Relaxed crystal structures

Sr2Ir3O8 (C2/m), relaxed in r2SCAN+rVV10:
{"group": "C2/m", "cell": {"a": 11.281, "b": 6.346, "c": 5.379, "beta": 110.78}, "sites": [["Sr", "4i", 0.2802, 0, 0.8326], ["Ir", "2a", 0, 0, 0], ["Ir", "4h", 0, 0.2546, 0.5], ["O", "4i", 0.0926, 0, 0.409], ["O", "4i", 0.4001, 0, 0.5388], ["O", "8j", 0.0973, 0.2194, 0.8872]]}

Sr4IrO6 (R-3c), relaxed in r2SCAN+rVV10:
{"group": "R-3c", "cell": {"a": 9.71, "c": 11.816}, "sites": [["Sr", "6a", 0, 0, 0.25], ["Sr", "18e", 0.3659, 0, 0.25], ["Ir", "6b", 0, 0, 0], ["O", "36f", 0.1851, 0.0267, 0.0994]]}

Sr3IrO6 (P21/c), relaxed in r2SCAN+rVV10:
{"group": "P2_1/n", "cell": {"a": 5.794, "b": 6.035, "c": 8.306, "beta": 89.63}, "sites": [["Ir", "2a", 0, 0, 0], ["Sr", "2d", 0, 0, 0.5], ["Sr", "4e", 0.5152, 0.9457, 0.248], ["O", "4e", 0.0993, 0.041, 0.2194], ["O", "4e", 0.7297, 0.176, 0.0456], ["O", "4e", 0.1685, 0.2657, 0.9397]]}

Sr2Ir3O8 (P4132), relaxed in r2SCAN+rVV10:
{"group": "P4_132", "cell": {"a": 9.052}, "sites": [["Sr", "4a", 0.375, 0.375, 0.375], ["Sr", "4b", 0.875, 0.875, 0.875], ["Ir", "12d", 0.125, 0.8894, 0.1394], ["O", "8c", 0.1125, 0.1125, 0.1125], ["O", "24e", 0.1365, 0.9056, 0.9176]]}

Sr3IrO6 (Fddd), relaxed in r2SCAN+rVV10:
{"group": "Fddd", "origin": 2, "cell": {"a": 16.477, "b": 16.732, "c": 16.866}, "sites": [["Sr", "8a", 0.125, 0.125, 0.125], ["Sr", "8b", 0.125, 0.125, 0.625], ["Sr", "16e", 0.37, 0.125, 0.125], ["Sr", "16f", 0.125, 0.36, 0.125], ["Sr", "16g", 0.125, 0.125, 0.3832], ["Sr", "32h", 0.0002, 0.2534, 0.5078], ["Ir", "16c", 0, 0, 0], ["Ir", "16d", 0.5, 0.5, 0.5], ["O", "32h", 0.0072, 0.0116, 0.1154], ["O", "32h", 0.0237, 0.1132, 0.5027], ["O", "32h", 0.0357, 0.1084, 0.9886], ["O", "32h", 0.0419, 0.2545, 0.8566], ["O", "32h", 0.1079, 0.2693, 0.7114], ["O", "32h", 0.1095, 0.2877, 0.2517]]}

Sr3IrO6 (R-3), relaxed in r2SCAN+rVV10:
{"group": "R-3", "cell": {"a": 9.816, "c": 11.321}, "sites": [["Ir", "3a", 0, 0, 0], ["Ir", "3b", 0, 0, 0.5], ["Sr", "18f", 0.041, 0.2704, 0.2033], ["O", "18f", 0.025, 0.1767, 0.4054], ["O", "18f", 0.1729, 0.1467, 0.0987]]}

Sr3IrO6 (Ia-3), relaxed in r2SCAN+rVV10:
{"group": "Ia-3", "cell": {"a": 10.778}, "sites": [["Ir", "8b", 0.25, 0.25, 0.25], ["Sr", "24d", 0.9611, 0, 0.25], ["O", "48e", 0.37, 0.1815, 0.3674]]}

La3GaO6 (Ia-3), no spin, relaxed in r2SCAN+rVV10:
{"group": "Ia-3", "cell": {"a": 10.831}, "sites": [["Ga", "8b", 0.25, 0.25, 0.25], ["La", "24d", 0.9659, 0, 0.25], ["O", "48e", 0.3771, 0.1671, 0.3716]]}

La3GaO6 (R-3), no spin, relaxed in r2SCAN+rVV10:
{"group": "R-3", "cell": {"a": 9.947, "c": 10.904}, "sites": [["Ga", "3a", 0, 0, 0], ["Ga", "3b", 0, 0, 0.5], ["La", "18f", 0.0428, 0.2682, 0.196], ["O", "18f", 0.0323, 0.1932, 0.4025], ["O", "18f", 0.1813, 0.1537, 0.105]]}

Sr3IrO6 (P-31c), relaxed in r2SCAN:
{"group": "P-31c", "cell": {"a": 6.016, "c": 10.452}, "sites": [["Ir", "2c", "1/3", "2/3", 0.25], ["Sr", "2a", 0, 0, 0.25], ["Sr", "4f", "1/3", "2/3", 0.9455], ["O", "12i", 0.3275, 0.403, 0.1405]]}

Sr3IrO6 (Pa-3), relaxed in r2SCAN+rVV10:
{"group": "Pa-3", "cell": {"a": 8.444}, "sites": [["Ir", "4a", 0, 0, 0], ["Sr", "4b", 0.5, 0.5, 0.5], ["Sr", "8c", 0.2244, 0.2244, 0.2244], ["O", "24d", 0.2216, 0.9693, 0.0411]]}

Sr3IrO6 (R-3), relaxed in r2SCAN+rVV10:
{"group": "R-3", "cell": {"a": 6.033, "c": 13.94}, "sites": [["Ir", "3a", 0, 0, 0], ["Sr", "3b", 0, 0, 0.5], ["Sr", "6c", 0, 0, 0.2374], ["O", "18f", 0.2315, 0.2829, 0.0799]]}
